Relaxed structures from a DFT study of a free-standing (110) film of 4 cation layers cut from rutile (P42/mnm) TiO2; in-plane lattice relaxed, with areas as cut, bare

They can include metastable forms, forms that only their symmetry keeps from distorting, and reference structures, such as a clean host or a free molecule. Many lattices were held, and may come from another functional. Learned potentials proposed many of the starting structures, and made any amorphous part.

A film (16 O and 8 Ti atoms), relaxed in r2SCAN+rVV10 with the lattice free:
24
Lattice="2.9409 0.0003 0 0.0007 6.4315 0 0 0 26.5" pbc="T T F"
O 0.002 3.207 6.982
Ti 1.472 3.206 8.042
O 1.472 1.207 8.195
O 1.473 5.205 8.197
Ti 0.002 6.422 8.56
O 0.002 3.207 9.544
O 0.002 6.426 10.343
Ti 0.002 3.21 11.345
O 1.473 1.942 11.575
O 1.472 4.479 11.573
Ti 1.473 6.427 11.78
O 0.002 6.426 12.916
O 0.002 3.211 13.584
Ti 1.473 3.212 14.72
O 1.472 1.264 14.926
O 1.473 5.158 14.926
Ti 0.003 6.427 15.155
O 0.002 3.21 16.157
O 0.003 6.424 16.957
Ti 0.003 3.207 17.939
O 1.473 1.991 18.304
O 1.473 4.424 18.305
Ti 1.474 6.423 18.458
O 0.003 6.424 19.518
